Relaxed structures from a DFT study of Pd on Rh's site at the intrinsic stacking fault on (111) in Rh (Fm-3m)

They can include metastable forms and reference structures, such as a clean host or a free molecule. Learned potentials proposed many of the starting structures, and made any amorphous part.

A guest at one site (PdRh131), relaxed in r2SCAN:
132
Lattice="8.0634 -4.6554 0 0 9.3109 0 0 0 24.1441" pbc="T T T"
Rh 4.032 -2.328 -0.002
Rh 6.719 -2.327 -0.001
Rh 5.376 0 -0.002
Rh 4.032 2.328 -0.001
Rh 6.72 2.328 -0.002
Rh 0 4.655 -0.002
Rh 2.688 4.655 -0.002
Rh 5.376 4.655 -0.002
Rh 1.344 6.983 -0.001
Rh 5.375 -3.103 2.192
Rh 1.344 -0.776 2.19
Rh 4.031 -0.776 2.19
Rh 6.719 -0.776 2.192
Rh 0 1.552 2.19
Rh 2.688 1.552 2.19
Rh 5.376 1.552 2.192
Rh 1.344 3.879 2.19
Rh 4.032 3.88 2.192
Rh 6.72 3.88 2.19
Rh 0 6.207 2.192
Rh 2.687 6.207 2.192
Rh 2.689 -1.552 4.383
Rh 5.377 -1.553 4.388
Rh 1.344 0.776 4.384
Rh 4.032 0.775 4.383
Rh 6.72 0.776 4.384
Rh 0.001 3.104 4.383
Rh 2.687 3.104 4.383
Rh 5.374 3.103 4.388
Rh 8.062 3.104 4.383
Rh 1.344 5.433 4.388
Rh 4.032 5.431 4.384
Rh 6.719 5.43 4.383
Rh 4.031 -2.328 6.582
Rh 6.718 -2.327 6.581
Rh 0 0 6.579
Rh 2.688 0 6.579
Rh 5.375 0.001 6.582
Rh 1.344 2.328 6.579
Rh 4.033 2.328 6.581
Rh 6.72 2.328 6.582
Rh -0.001 4.655 6.582
Rh 2.688 4.655 6.582
Rh 5.376 4.656 6.582
Rh 1.344 6.982 6.581
Rh 5.374 -3.102 8.773
Rh 8.052 -3.097 8.753
Rh 4.025 -0.772 8.777
Rh 6.718 -0.775 8.773
Rh 2.699 1.558 8.753
Rh 5.377 1.553 8.773
Rh 1.344 3.872 8.777
Rh 4.034 3.88 8.773
Rh 6.726 3.883 8.777
Rh 0.001 6.205 8.773
Rh 2.687 6.205 8.773
Rh 1.344 8.522 8.753
Rh 5.375 -1.551 10.967
Rh 8.055 -1.536 10.966
Pd 1.344 0.776 10.962
Rh 4.05 0.776 10.966
Rh 6.72 0.776 10.964
Rh 2.697 3.119 10.966
Rh 5.377 3.104 10.967
Rh 8.054 3.088 10.966
Rh 1.344 5.43 10.967
Rh 4.032 5.431 10.964
Rh 6.702 5.431 10.966
Rh 2.697 7.744 10.966
Rh 5.375 -3.102 13.178
Rh 8.057 -3.1 13.196
Rh 4.027 -0.773 13.174
Rh 6.718 -0.776 13.178
Rh 2.694 1.555 13.196
Rh 5.376 1.553 13.178
Rh 1.344 3.874 13.174
Rh 4.033 3.879 13.178
Rh 6.724 3.882 13.174
Rh 0.001 6.206 13.178
Rh 2.687 6.206 13.178
Rh 1.344 8.528 13.196
Rh 6.718 -3.879 15.37
Rh 5.374 -1.551 15.367
Rh 8.062 -1.55 15.37
Rh 1.344 0.776 15.364
Rh 4.034 0.776 15.37
Rh 6.72 0.776 15.367
Rh 2.689 3.105 15.37
Rh 5.377 3.105 15.367
Rh 1.344 5.429 15.367
Rh 4.032 5.431 15.367
Rh -0.001 7.757 15.37
Rh 2.688 7.757 15.37
Rh 4.031 -2.327 17.558
Rh 6.719 -2.327 17.561
Rh 0.001 0 17.56
Rh 2.687 0 17.56
Rh 5.375 0 17.558
Rh 1.344 2.327 17.56
Rh 4.033 2.328 17.561
Rh 6.72 2.328 17.558
Rh 0 4.655 17.558
Rh 2.688 4.655 17.558
Rh 5.376 4.656 17.558
Rh 1.344 6.982 17.561
Rh 5.376 -3.104 19.756
Rh 1.344 -0.776 19.756
Rh 4.032 -0.776 19.755
Rh 6.72 -0.776 19.756
Rh 0 1.552 19.756
Rh 2.688 1.552 19.756
Rh 5.375 1.552 19.756
Rh 1.344 3.88 19.755
Rh 4.031 3.879 19.756
Rh 6.719 3.879 19.755
Rh 0 6.207 19.756
Rh 2.688 6.207 19.756
Rh 6.719 -3.88 21.949
Rh 2.688 -1.552 21.949
Rh 5.375 -1.552 21.949
Rh 1.344 0.776 21.95
Rh 4.032 0.776 21.949
Rh 6.72 0.776 21.949
Rh 0 3.104 21.949
Rh 2.688 3.104 21.949
Rh 5.376 3.104 21.949
Rh 1.344 5.431 21.949
Rh 4.032 5.431 21.949
Rh 0 7.759 21.949
Rh 0 0 24.141
Rh 2.688 0 24.141
Rh 1.344 2.327 24.141

A guest at one site (PdRh131), relaxed in r2SCAN:
132
Lattice="8.0634 -4.6554 0 0 9.3109 0 0 0 24.1441" pbc="T T T"
Rh 4.032 -2.328 -0.002
Rh 6.72 -2.328 -0.002
Rh 6.719 2.328 -0.002
Rh 0 4.655 -0.002
Rh 5.376 4.655 -0.002
Rh 1.344 6.983 -0.002
Rh 5.376 -3.104 2.191
Rh 8.063 -3.104 2.189
Rh 4.033 -0.776 2.189
Rh 6.721 -0.777 2.194
Rh 2.688 1.552 2.189
Rh 5.377 1.551 2.189
Rh 1.344 3.881 2.189
Rh 4.032 3.881 2.189
Rh 6.718 3.879 2.194
Rh 0 6.207 2.191
Rh 2.688 6.209 2.194
Rh 1.343 8.534 2.189
Rh 6.72 -3.879 4.385
Rh 2.688 -1.551 4.385
Rh 5.375 -1.552 4.385
Rh 1.343 0.776 4.38
Rh 4.032 0.776 4.38
Rh 6.719 0.776 4.385
Rh 0 3.103 4.385
Rh 2.688 3.104 4.38
Rh 5.375 3.103 4.385
Rh 1.344 5.431 4.385
Rh 4.032 5.431 4.385
Rh 0 7.759 4.385
Rh 6.718 -2.326 6.582
Rh 0.006 0.003 6.585
Rh 2.688 -0.014 6.563
Rh 5.37 0.003 6.585
Rh 8.061 0 6.582
Rh 1.332 2.335 6.563
Rh 4.043 2.335 6.563
Rh 6.721 2.33 6.582
Rh 2.688 4.649 6.585
Rh 5.378 4.656 6.582
Rh 1.345 6.981 6.582
Rh 4.031 6.981 6.582
Rh 5.376 -3.104 8.775
Rh 8.046 -3.104 8.776
Rh 4.041 -0.791 8.776
Rh 6.719 -0.776 8.777
Pd 2.688 1.552 8.765
Rh 5.394 1.552 8.776
Rh 1.335 3.895 8.776
Rh 4.041 3.895 8.776
Rh 6.72 3.88 8.777
Rh 0 6.207 8.775
Rh 2.688 6.207 8.777
Rh 1.335 8.519 8.776
Rh 5.377 -1.552 10.968
Rh 2.688 -1.549 10.963
Rh 1.34 0.774 10.985
Rh 4.035 0.774 10.985
Rh 6.72 0.775 10.968
Rh 0.003 3.102 10.963
Rh 2.688 3.108 10.985
Rh 5.373 3.102 10.963
Rh 8.062 3.104 10.968
Rh 1.345 5.433 10.968
Rh 4.031 5.433 10.968
Rh 6.719 5.43 10.968
Rh 5.376 -3.104 13.178
Rh 8.062 -3.103 13.179
Rh 4.032 -0.777 13.179
Rh 6.719 -0.776 13.177
Rh 2.688 1.552 13.177
Rh 5.377 1.552 13.179
Rh 1.343 3.88 13.179
Rh 4.032 3.88 13.179
Rh 6.72 3.88 13.177
Rh 0 6.207 13.178
Rh 2.688 6.207 13.177
Rh 1.344 8.534 13.179
Rh 6.719 -3.88 15.367
Rh 2.688 -1.552 15.366
Rh 5.376 -1.552 15.367
Rh 1.344 0.776 15.368
Rh 4.032 0.776 15.368
Rh 6.72 0.776 15.367
Rh 0 3.104 15.366
Rh 2.688 3.104 15.368
Rh 5.375 3.104 15.366
Rh 1.344 5.432 15.367
Rh 4.032 5.432 15.367
Rh -0.001 7.759 15.367
Rh 4.032 -2.327 17.558
Rh 6.72 -2.328 17.558
Rh 0 0 17.558
Rh 2.688 0 17.558
Rh 5.376 0 17.558
Rh 1.344 2.328 17.558
Rh 4.032 2.328 17.558
Rh 6.719 2.328 17.558
Rh 0 4.655 17.558
Rh 2.688 4.656 17.558
Rh 5.375 4.655 17.558
Rh 1.344 6.983 17.558
Rh 5.376 -3.104 19.755
Rh 1.344 -0.776 19.754
Rh 4.032 -0.776 19.754
Rh 6.719 -0.776 19.755
Rh 0 1.552 19.754
Rh 2.688 1.552 19.755
Rh 5.376 1.552 19.754
Rh 1.344 3.88 19.754
Rh 4.032 3.88 19.754
Rh 6.72 3.88 19.755
Rh 0 6.207 19.755
Rh 2.688 6.207 19.755
Rh 6.72 -3.879 21.949
Rh 2.688 -1.552 21.949
Rh 5.376 -1.552 21.949
Rh 1.344 0.776 21.947
Rh 4.032 0.776 21.947
Rh 6.72 0.776 21.949
Rh 0 3.104 21.949
Rh 2.688 3.103 21.947
Rh 5.376 3.104 21.949
Rh 1.344 5.431 21.949
Rh 4.032 5.431 21.949
Rh 0 7.759 21.949
Rh 0.001 0 24.14
Rh 2.688 0 24.141
Rh 5.375 0 24.14
Rh 1.344 2.328 24.141
Rh 4.032 2.328 24.141
Rh 2.688 4.655 24.14

A guest at one site (PdRh131), relaxed in r2SCAN:
132
Lattice="8.0634 -4.6554 0 0 9.3109 0 0 0 24.1441" pbc="T T T"
Rh 4.033 -2.329 0
Rh 4.03 2.327 0
Rh 0 4.657 0
Rh 5.376 -3.104 2.191
Rh 1.345 -0.776 2.187
Rh 4.032 -0.775 2.19
Rh 6.719 -0.776 2.19
Rh 0 1.553 2.187
Rh 2.688 1.552 2.191
Rh 5.376 1.552 2.19
Rh 1.344 3.879 2.19
Rh 4.032 3.88 2.19
Rh 6.719 3.879 2.187
Rh 0 6.208 2.191
Rh 2.687 6.207 2.19
Rh 6.71 -3.874 4.368
Rh 5.374 -1.551 4.384
Rh 2.683 -1.549 4.388
Rh 1.354 0.782 4.368
Rh 4.033 0.778 4.384
Rh 6.72 0.774 4.384
Rh 0 3.098 4.388
Rh 2.69 3.104 4.384
Rh 5.38 3.106 4.388
Rh 1.343 5.429 4.384
Rh 4.03 5.433 4.384
Rh 0 7.748 4.368
Rh 4.032 -2.328 6.584
Rh 6.71 -2.311 6.584
Pd 0 0 6.583
Rh 2.707 0 6.584
Rh 5.376 0 6.584
Rh 1.353 2.344 6.584
Rh 4.032 2.328 6.584
Rh 6.71 2.311 6.584
Rh 0 4.656 6.584
Rh 2.688 4.655 6.584
Rh 5.357 4.655 6.584
Rh 1.353 6.967 6.584
Rh 5.38 -3.106 8.774
Rh 1.354 -0.782 8.796
Rh 4.033 -0.778 8.778
Rh 6.721 -0.773 8.778
Rh 2.683 1.549 8.774
Rh 0 1.564 8.796
Rh 5.373 1.552 8.778
Rh 1.343 3.882 8.778
Rh 4.03 3.877 8.778
Rh 6.709 3.874 8.796
Rh 0 6.213 8.774
Rh 2.691 6.207 8.778
Rh 6.718 -3.879 10.972
Rh 2.687 -1.551 10.967
Rh 5.376 -1.552 10.967
Rh 1.346 0.777 10.972
Rh 4.031 0.775 10.967
Rh 6.719 0.777 10.967
Rh 0 3.102 10.967
Rh 2.687 3.104 10.967
Rh 5.377 3.104 10.967
Rh 1.344 5.432 10.967
Rh 4.032 5.431 10.967
Rh 0 7.757 10.972
Rh 5.375 -3.103 13.178
Rh 1.344 -0.776 13.18
Rh 4.032 -0.776 13.175
Rh 6.719 -0.776 13.175
Rh 0 1.552 13.18
Rh 2.688 1.552 13.178
Rh 5.376 1.552 13.175
Rh 1.344 3.879 13.175
Rh 4.032 3.88 13.175
Rh 6.719 3.879 13.18
Rh 0 6.207 13.178
Rh 2.688 6.207 13.175
Rh 6.719 -3.879 15.366
Rh 2.688 -1.552 15.366
Rh 5.376 -1.552 15.365
Rh 1.344 0.776 15.366
Rh 4.032 0.775 15.365
Rh 6.719 0.776 15.365
Rh 0 3.104 15.366
Rh 2.687 3.104 15.365
Rh 5.375 3.103 15.366
Rh 1.344 5.432 15.365
Rh 4.032 5.431 15.365
Rh 0 7.758 15.366
Rh 4.032 -2.328 17.558
Rh 6.719 -2.327 17.557
Rh 0 0 17.558
Rh 2.688 0 17.557
Rh 5.376 0 17.557
Rh 1.344 2.328 17.557
Rh 4.032 2.328 17.558
Rh 6.719 2.327 17.557
Rh 0 4.655 17.558
Rh 2.688 4.655 17.557
Rh 5.375 4.656 17.557
Rh 1.344 6.983 17.557
Rh 5.376 -3.104 19.754
Rh 1.344 -0.776 19.752
Rh 4.032 -0.776 19.754
Rh 6.72 -0.776 19.754
Rh 0 1.552 19.752
Rh 2.688 1.552 19.754
Rh 5.376 1.552 19.754
Rh 1.344 3.879 19.754
Rh 4.032 3.88 19.754
Rh 6.72 3.88 19.752
Rh 0 6.207 19.754
Rh 2.688 6.207 19.754
Rh 6.719 -3.879 21.947
Rh 2.687 -1.551 21.946
Rh 5.375 -1.552 21.948
Rh 1.344 0.776 21.947
Rh 4.032 0.776 21.948
Rh 6.72 0.776 21.948
Rh 0 3.103 21.946
Rh 2.688 3.104 21.948
Rh 5.376 3.104 21.946
Rh 1.344 5.431 21.948
Rh 4.032 5.432 21.948
Rh 0 7.759 21.947
Rh 6.72 -2.327 24.139
Rh 0 0 24.14
Rh 2.688 -0.001 24.139
Rh 5.376 0 24.141
Rh 1.344 2.328 24.139
Rh 6.719 2.328 24.139
Rh 2.688 4.655 24.141
Rh 5.375 4.655 24.139
Rh 1.345 6.983 24.139

A guest at one site (PdRh131), relaxed in r2SCAN:
132
Lattice="8.0634 -4.6554 0 0 9.3109 0 0 0 24.1441" pbc="T T T"
Rh 0.005 0.003 0
Rh 5.371 0.003 0
Rh 2.688 4.65 0
Rh 5.376 -3.104 2.193
Rh 8.044 -3.104 2.192
Rh 4.041 -0.792 2.192
Rh 6.72 -0.776 2.192
Pd 2.688 1.552 2.193
Rh 5.395 1.552 2.192
Rh 1.334 3.896 2.192
Rh 4.041 3.896 2.192
Rh 6.719 3.88 2.192
Rh 0 6.207 2.193
Rh 2.688 6.207 2.192
Rh 1.334 8.519 2.192
Rh 5.378 -1.552 4.389
Rh 2.688 -1.547 4.385
Rh 1.334 0.77 4.406
Rh 4.042 0.77 4.406
Rh 6.721 0.774 4.389
Rh 0.005 3.101 4.385
Rh 2.688 3.115 4.406
Rh 5.371 3.101 4.385
Rh 8.061 3.103 4.389
Rh 1.345 5.434 4.389
Rh 4.031 5.434 4.389
Rh 6.718 5.43 4.389
Rh 4.032 -2.327 6.586
Rh 6.72 -2.329 6.586
Rh 0.001 0.001 6.585
Rh 2.688 -0.001 6.59
Rh 5.374 0.001 6.585
Rh 1.343 2.328 6.59
Rh 4.033 2.328 6.59
Rh 6.719 2.327 6.586
Rh 0.001 4.656 6.586
Rh 2.688 4.654 6.585
Rh 5.375 4.656 6.586
Rh 1.343 6.984 6.586
Rh 5.376 -3.104 8.778
Rh 1.344 -0.777 8.779
Rh 4.032 -0.777 8.779
Rh 6.718 -0.775 8.774
Rh -0.001 1.552 8.779
Rh 2.688 1.552 8.779
Rh 5.376 1.552 8.779
Rh 1.343 3.88 8.779
Rh 4.033 3.88 8.779
Rh 6.721 3.881 8.774
Rh 0 6.207 8.778
Rh 2.688 6.205 8.774
Rh 6.719 -3.88 10.966
Rh 2.688 -1.551 10.968
Rh 5.376 -1.552 10.966
Rh 1.344 0.776 10.968
Rh 4.032 0.776 10.968
Rh 6.72 0.776 10.966
Rh 0.001 3.103 10.968
Rh 2.688 3.104 10.968
Rh 5.375 3.103 10.968
Rh 1.344 5.432 10.966
Rh 4.032 5.432 10.966
Rh 0 7.759 10.966
Rh 5.376 -3.104 13.174
Rh 1.344 -0.776 13.176
Rh 4.032 -0.776 13.176
Rh 6.72 -0.776 13.175
Rh 0 1.552 13.176
Rh 2.688 1.552 13.176
Rh 5.376 1.552 13.176
Rh 1.344 3.88 13.176
Rh 4.032 3.88 13.176
Rh 6.72 3.88 13.175
Rh 0 6.207 13.174
Rh 2.688 6.207 13.175
Rh 6.719 -3.88 15.365
Rh 2.688 -1.552 15.365
Rh 5.376 -1.552 15.365
Rh 1.344 0.776 15.363
Rh 4.031 0.776 15.363
Rh 6.72 0.776 15.365
Rh -0.001 3.104 15.365
Rh 2.688 3.103 15.363
Rh 5.376 3.104 15.365
Rh 1.344 5.432 15.365
Rh 4.032 5.432 15.365
Rh 0 7.759 15.365
Rh 4.032 -2.328 17.556
Rh 6.719 -2.328 17.556
Rh 0.001 0 17.555
Rh 2.688 0 17.555
Rh 5.375 0 17.555
Rh 1.344 2.328 17.555
Rh 4.032 2.328 17.555
Rh 6.72 2.328 17.556
Rh 0 4.655 17.556
Rh 2.688 4.655 17.555
Rh 5.376 4.655 17.556
Rh 1.344 6.983 17.556
Rh 5.376 -3.104 19.752
Rh 1.343 -0.776 19.751
Rh 4.032 -0.776 19.751
Rh 6.721 -0.777 19.756
Rh -0.001 1.551 19.751
Rh 2.688 1.552 19.752
Rh 5.376 1.551 19.751
Rh 1.344 3.88 19.751
Rh 4.032 3.88 19.751
Rh 6.718 3.879 19.756
Rh 0 6.207 19.752
Rh 2.688 6.209 19.756
Rh 6.72 -3.879 21.947
Rh 2.688 -1.551 21.947
Rh 5.375 -1.552 21.947
Rh 1.343 0.776 21.943
Rh 4.032 0.776 21.943
Rh 6.719 0.777 21.947
Rh 0 3.103 21.947
Rh 2.688 3.104 21.943
Rh 5.375 3.103 21.947
Rh 1.343 5.431 21.947
Rh 4.032 5.431 21.947
Rh 0.001 7.759 21.947
Rh 6.718 -2.326 24.14
Rh 2.688 -0.011 24.124
Rh 8.061 0 24.14
Rh 1.334 2.333 24.124
Rh 4.041 2.333 24.124
Rh 6.721 2.329 24.14
Rh 5.378 4.656 24.14
Rh 1.345 6.981 24.14
Rh 4.031 6.981 24.14

A guest at one site (PdRh131), relaxed in r2SCAN:
132
Lattice="8.0634 -4.6554 0 0 9.3109 0 0 0 24.1441" pbc="T T T"
Rh 4.032 -2.328 -0.002
Rh 6.71 -2.311 -0.002
Pd 0 0 -0.002
Rh 2.707 0 -0.002
Rh 5.376 0 -0.002
Rh 1.353 2.344 -0.002
Rh 4.032 2.328 -0.002
Rh 6.71 2.311 -0.002
Rh 0 4.655 -0.002
Rh 2.688 4.655 -0.002
Rh 5.357 4.655 -0.002
Rh 1.353 6.967 -0.002
Rh 5.38 -3.106 2.191
Rh 1.353 -0.781 2.212
Rh 4.033 -0.778 2.195
Rh 6.72 -0.774 2.195
Rh 2.683 1.549 2.191
Rh 0 1.563 2.212
Rh 5.373 1.551 2.195
Rh 1.343 3.882 2.195
Rh 4.03 3.878 2.195
Rh 6.71 3.874 2.212
Rh 0 6.213 2.191
Rh 2.69 6.207 2.195
Rh 6.719 -3.879 4.392
Rh 2.687 -1.551 4.388
Rh 5.376 -1.552 4.388
Rh 1.345 0.776 4.392
Rh 4.031 0.775 4.388
Rh 6.719 0.777 4.388
Rh 0 3.103 4.388
Rh 2.687 3.104 4.388
Rh 5.376 3.104 4.388
Rh 1.344 5.432 4.388
Rh 4.032 5.431 4.388
Rh 0 7.758 4.392
Rh 4.03 -2.327 6.582
Rh 6.719 -2.328 6.587
Rh 0 0 6.587
Rh 2.688 0 6.587
Rh 5.376 0 6.586
Rh 1.345 2.328 6.587
Rh 4.033 2.329 6.582
Rh 6.72 2.327 6.587
Rh 0 4.654 6.582
Rh 2.688 4.655 6.586
Rh 5.375 4.656 6.587
Rh 1.344 6.982 6.587
Rh 5.376 -3.104 8.778
Rh 1.344 -0.776 8.778
Rh 4.032 -0.776 8.776
Rh 6.72 -0.776 8.776
Rh 0 1.552 8.778
Rh 2.688 1.552 8.778
Rh 5.375 1.552 8.776
Rh 1.344 3.88 8.776
Rh 4.032 3.879 8.776
Rh 6.72 3.88 8.778
Rh 0 6.207 8.778
Rh 2.688 6.207 8.776
Rh 6.719 -3.879 10.967
Rh 2.688 -1.552 10.965
Rh 5.376 -1.552 10.966
Rh 1.344 0.776 10.967
Rh 4.032 0.776 10.966
Rh 6.719 0.776 10.966
Rh 0 3.104 10.965
Rh 2.688 3.104 10.966
Rh 5.375 3.103 10.965
Rh 1.344 5.431 10.966
Rh 4.032 5.431 10.966
Rh 0 7.759 10.967
Rh 5.375 -3.103 13.175
Rh 1.344 -0.776 13.174
Rh 4.032 -0.776 13.175
Rh 6.719 -0.776 13.175
Rh 0 1.552 13.174
Rh 2.688 1.552 13.175
Rh 5.376 1.552 13.175
Rh 1.344 3.879 13.175
Rh 4.032 3.88 13.175
Rh 6.719 3.879 13.174
Rh 0 6.207 13.175
Rh 2.688 6.207 13.175
Rh 6.72 -3.88 15.363
Rh 2.688 -1.552 15.363
Rh 5.375 -1.552 15.365
Rh 1.344 0.776 15.363
Rh 4.032 0.776 15.365
Rh 6.72 0.776 15.365
Rh 0 3.103 15.363
Rh 2.688 3.104 15.365
Rh 5.376 3.104 15.363
Rh 1.344 5.431 15.365
Rh 4.032 5.432 15.365
Rh 0 7.759 15.363
Rh 4.033 -2.329 17.559
Rh 6.72 -2.327 17.554
Rh 0 0 17.554
Rh 2.688 0 17.554
Rh 5.376 0 17.555
Rh 1.344 2.328 17.554
Rh 4.03 2.327 17.559
Rh 6.719 2.328 17.554
Rh 0 4.657 17.559
Rh 2.688 4.655 17.555
Rh 5.375 4.655 17.554
Rh 1.345 6.983 17.554
Rh 1.345 -0.776 19.748
Rh 0 1.553 19.748
Rh 6.719 3.879 19.748
Rh 5.376 -3.104 19.753
Rh 4.031 -0.775 19.752
Rh 6.719 -0.777 19.752
Rh 2.687 1.551 19.753
Rh 5.376 1.552 19.752
Rh 1.344 3.879 19.752
Rh 4.032 3.88 19.752
Rh 0 6.208 19.753
Rh 2.687 6.207 19.752
Rh 6.71 -3.874 21.929
Rh 5.373 -1.551 21.946
Rh 2.683 -1.549 21.95
Rh 1.353 0.781 21.929
Rh 4.033 0.778 21.946
Rh 6.72 0.774 21.946
Rh 0 3.098 21.95
Rh 2.69 3.104 21.946
Rh 5.38 3.106 21.95
Rh 1.343 5.429 21.946
Rh 4.03 5.433 21.946
Rh 0 7.748 21.929
